Relaxed surfaces of CuVTl2Se4 (Fddd)

Miller indices refer to the conventional cell with roughly a = 5.6 Å, b = 12.9 Å, c = 22.4 Å. A slab's termination, or an adsorbate's site, needn't be the most stable one. Unless it was free, the lattice is the bulk crystal's, which may come from another functional.

A (011) slab (4 Cu, 16 Se, 8 Tl and 4 V atoms), relaxed in r2SCAN+rVV10:
32
Lattice="5.5628 0 0 0 13.1693 0 0 0 24.4615" pbc="T T F"
Se 2.888 0.403 7.449
Tl 1.389 3.262 7.398
Se 1.284 6.987 7.449
Tl 2.783 9.847 7.398
Se 3.867 4.642 8.845
Se 0.305 11.226 8.845
V 2.57 6.495 9.261
Cu 5.364 6.499 9.267
V 1.602 13.08 9.261
Cu 4.371 13.084 9.267
Se 0.298 1.74 9.796
Se 3.874 8.325 9.796
Se 1.293 6.028 11.103
Se 2.879 12.613 11.103
Tl 2.898 2.965 11.452
Tl 1.274 9.55 11.452
Tl 0.117 0.047 13.009
Tl 4.055 6.631 13.009
Se 0.097 3.568 13.358
Se 4.075 10.153 13.358
Se 3.079 1.272 14.666
Se 1.093 7.856 14.666
Cu 1.589 3.097 15.195
V 4.384 3.101 15.2
Cu 2.583 9.682 15.195
V 5.351 9.686 15.2
Se 3.087 4.955 15.617
Se 1.085 11.539 15.617
Se 0.107 2.609 17.012
Se 4.065 9.194 17.012
Tl 0.002 6.334 17.063
Tl 4.17 12.919 17.063

A (001) slab (2 Cu, 8 Se, 4 Tl and 2 V atoms), relaxed in r2SCAN+rVV10:
16
Lattice="5.5628 0 0 2.7814 6.6775 0 0 0 23.4093" pbc="T T F"
Se 2.712 2.012 7.515
Se 5.632 4.665 7.515
Tl 0 0 7.638
V 1.391 3.339 8.814
Cu 4.172 3.339 8.888
Se 5.686 1.996 10.196
Se 2.658 4.681 10.196
Tl 2.781 0 10.454
Tl 1.391 3.339 12.955
Se 4.049 1.343 13.213
Se 4.295 5.335 13.213
Cu 0 0 14.521
V 2.781 0 14.596
Tl 4.172 3.339 15.772
Se 1.46 1.326 15.894
Se 6.884 5.351 15.894

A (021) slab (8 Cu, 32 Se, 16 Tl and 8 V atoms), relaxed in r2SCAN+rVV10 with the first 30 atoms held:
64
Lattice="5.5628 0 0 2.7814 23.6633 0 0 0 29.0925" pbc="T T F"
Tl 1.391 2.465 11.696
V 2.781 12.774 12.144
Cu 5.563 12.774 12.144
Se 2.678 20.064 12.085
Se 2.678 5.484 12.203
Tl 6.953 23.083 12.592
Se 5.666 17.502 12.838
Se 4.069 14.432 13.051
Tl 2.781 8.852 13.298
Se 4.276 2.787 13.686
Cu 4.172 19.161 13.745
V 6.953 19.161 13.745
Se 1.494 11.871 13.805
Tl 5.563 5.807 14.193
Se 1.287 0.226 14.44
Se 5.666 20.819 14.653
Tl 6.953 15.238 14.899
Cu 2.781 1.884 15.347
V 5.563 1.884 15.347
Se 5.459 9.174 15.288
Se 2.678 18.258 15.406
Tl 4.172 12.193 15.795
Se 2.885 6.613 16.041
Se 1.287 3.543 16.254
Tl 2.781 21.625 16.501
Cu 1.391 8.271 16.949
V 4.172 8.271 16.949
Se 4.276 15.561 16.889
Se 4.276 0.981 17.008
Tl 5.563 18.58 17.396
Se 1.499 0.954 7.335
Tl 2.834 3.693 7.99
Se 6.896 22.025 8.044
V 2.805 0.003 8.927
Se 2.791 7.321 8.889
Cu 0.023 0.011 8.962
Se 5.752 4.721 9.624
Tl 1.444 10.108 9.573
Se 4.083 1.652 9.919
Tl 5.622 20.116 10.054
V 1.461 6.404 10.495
Se 7.039 13.672 10.493
Cu 4.225 6.362 10.55
Se 4.308 22.768 10.637
Tl 2.733 16.465 11.182
Se 4.05 11.086 11.275
Se 5.718 8.036 11.457
Se 6.798 13.009 17.636
Se 2.903 9.959 17.818
Tl 4.22 4.58 17.91
Cu 2.728 14.683 18.542
Se 5.427 21.94 18.456
Se 5.477 7.373 18.6
V 5.492 14.641 18.598
Tl 1.331 0.929 19.038
Se 2.871 19.393 19.174
Tl 5.509 10.937 19.519
Se 6.765 16.324 19.469
Cu 6.93 21.034 20.13
Se 4.163 13.724 20.204
V 4.148 21.042 20.166
Se 2.838 22.683 21.048
Tl 4.119 17.352 21.102
Se 5.454 20.091 21.757

A (012) slab (6 Cu, 24 Se, 12 Tl and 6 V atoms), relaxed in r2SCAN+rVV10 with the first 20 atoms held:
48
Lattice="5.5628 0 0 2.7814 17.527 0 0 0 29.1395" pbc="T T F"
Se 4.276 4.933 11.604
Tl 5.563 14.879 12.279
Tl 4.172 1.516 12.536
Se 5.459 11.463 13.211
Se 1.287 6.973 13.338
Cu 2.781 5.088 13.489
V 5.563 5.088 13.489
Se 1.287 3.203 13.639
Se 2.678 16.24 13.767
Tl 4.172 8.66 14.442
Tl 2.781 12.824 14.698
Se 4.276 5.243 15.373
Se 2.885 0.753 15.5
Cu 4.172 16.396 15.651
V 6.953 16.396 15.651
Se 5.666 14.511 15.801
Se 7.057 10.021 15.929
Tl 5.563 2.44 16.604
Tl 1.391 6.604 16.86
Se 2.678 16.551 17.535
Se 4.2 17.178 7.377
Tl 4.209 14.051 8.333
Se 4.092 1.775 8.981
V 5.546 17.45 9.167
Cu 2.764 17.4 9.261
Se 5.591 11.101 9.44
Se 6.785 15.532 9.424
Tl 1.394 3.171 10.342
Tl 5.642 7.886 10.528
Se 1.512 0.13 11.121
Se 2.954 13.132 11.149
V 4.254 11.258 11.274
Cu 7.017 11.249 11.355
Se 2.985 9.353 11.497
Se 3.968 12.131 17.642
Cu 5.499 10.235 17.785
V 2.699 10.226 17.865
Se 2.66 3.826 18.018
Se 3.999 8.351 17.991
Tl 6.874 13.598 18.612
Tl 2.778 0.785 18.797
Se 5.731 5.952 19.715
Se 6.925 10.382 19.7
Cu 4.189 4.083 19.878
V 1.408 4.034 19.972
Se 5.643 2.182 20.158
Tl 2.744 7.433 20.806
Se 2.754 4.305 21.763

A (010) slab (4 Cu, 16 Se, 8 Tl and 4 V atoms), relaxed in r2SCAN+rVV10:
32
Lattice="5.5628 0 0 2.7814 11.3508 0 0 0 27.2533" pbc="T T F"
Se 1.465 1.331 7.347
Se 6.88 10.02 7.347
V 2.781 0 8.637
Cu 0 0 8.69
Tl 2.795 3.756 8.691
Tl 5.549 7.595 8.691
Se 4.048 1.328 10.043
Se 4.296 10.023 10.043
Se 5.694 4.319 10.534
Se 2.65 7.032 10.534
Cu 4.172 5.675 11.84
V 1.391 5.675 11.872
Tl 1.372 1.573 12.009
Tl 6.972 9.777 12.009
Se 2.697 4.354 13.208
Se 5.647 6.997 13.208
Se 4.256 1.321 14.045
Se 4.088 10.03 14.045
Tl 5.581 4.102 15.244
Tl 2.763 7.249 15.244
V 0 0 15.381
Cu 2.781 0 15.413
Se 1.259 1.357 16.719
Se 7.085 9.994 16.719
Se 2.905 4.348 17.21
Se 5.439 7.003 17.21
Tl 4.159 1.919 18.562
Cu 1.391 5.675 18.563
V 4.172 5.675 18.616
Tl 4.186 9.431 18.562
Se 5.489 4.345 19.906
Se 2.855 7.006 19.906

A (013) slab (8 Cu, 32 Se, 16 Tl and 8 V atoms), relaxed in r2SCAN+rVV10 with the first 28 atoms held:
64
Lattice="5.5628 0 0 0 23.0248 0 0 0 28.0785" pbc="T T F"
Se 1.287 7.632 11.892
Se 0.104 19.145 11.892
Tl 4.172 2.122 12.128
Tl 2.781 13.635 12.128
V 0 5.81 12.393
Cu 2.781 5.81 12.393
V 1.391 17.322 12.393
Cu 4.172 17.322 12.393
Tl 4.172 9.497 12.659
Tl 2.781 21.009 12.659
Se 1.287 3.987 12.895
Se 0.104 15.499 12.895
Se 1.494 11.113 13.864
Se 5.459 22.625 13.864
Se 4.276 6.316 14.215
Se 2.678 17.829 14.215
Se 2.885 1.93 15.184
Se 4.069 13.442 15.184
Tl 1.391 7.932 15.42
Tl 0 19.445 15.42
Cu 1.391 0.107 15.685
V 4.172 0.107 15.685
Cu 0 11.619 15.685
V 2.781 11.619 15.685
Tl 0 3.794 15.95
Tl 1.391 15.307 15.95
Se 4.069 9.797 16.187
Se 2.885 21.309 16.187
Se 0.005 10.892 7.377
Se 1.386 22.404 7.377
Se 4.064 1.745 8.577
Se 2.89 13.258 8.577
Tl 0.054 8.077 8.887
Tl 1.336 19.59 8.887
V 4.219 11.478 9.095
V 2.734 22.991 9.095
Cu 1.437 11.443 9.197
Cu 5.516 22.955 9.197
Tl 1.389 3.405 9.674
Se 2.986 9.632 9.699
Tl 0.002 14.917 9.674
Se 3.967 21.144 9.699
Se 4.263 5.349 10.556
Se 2.69 16.862 10.556
Se 1.484 0.52 10.977
Se 5.469 12.033 10.977
Se 2.688 5.396 17.101
Se 4.266 16.909 17.101
Se 5.472 0.567 17.522
Se 1.482 12.08 17.522
Tl 2.783 2.512 18.405
Se 0.205 7.797 18.38
Tl 4.17 14.024 18.405
Se 1.186 19.309 18.38
Cu 4.218 5.987 18.881
Cu 2.735 17.499 18.881
V 1.438 5.951 18.983
V 5.515 17.463 18.983
Tl 2.836 9.352 19.191
Tl 4.118 20.864 19.191
Se 0.109 4.171 19.502
Se 1.282 15.684 19.502
Se 2.786 6.537 20.701
Se 4.167 18.05 20.701
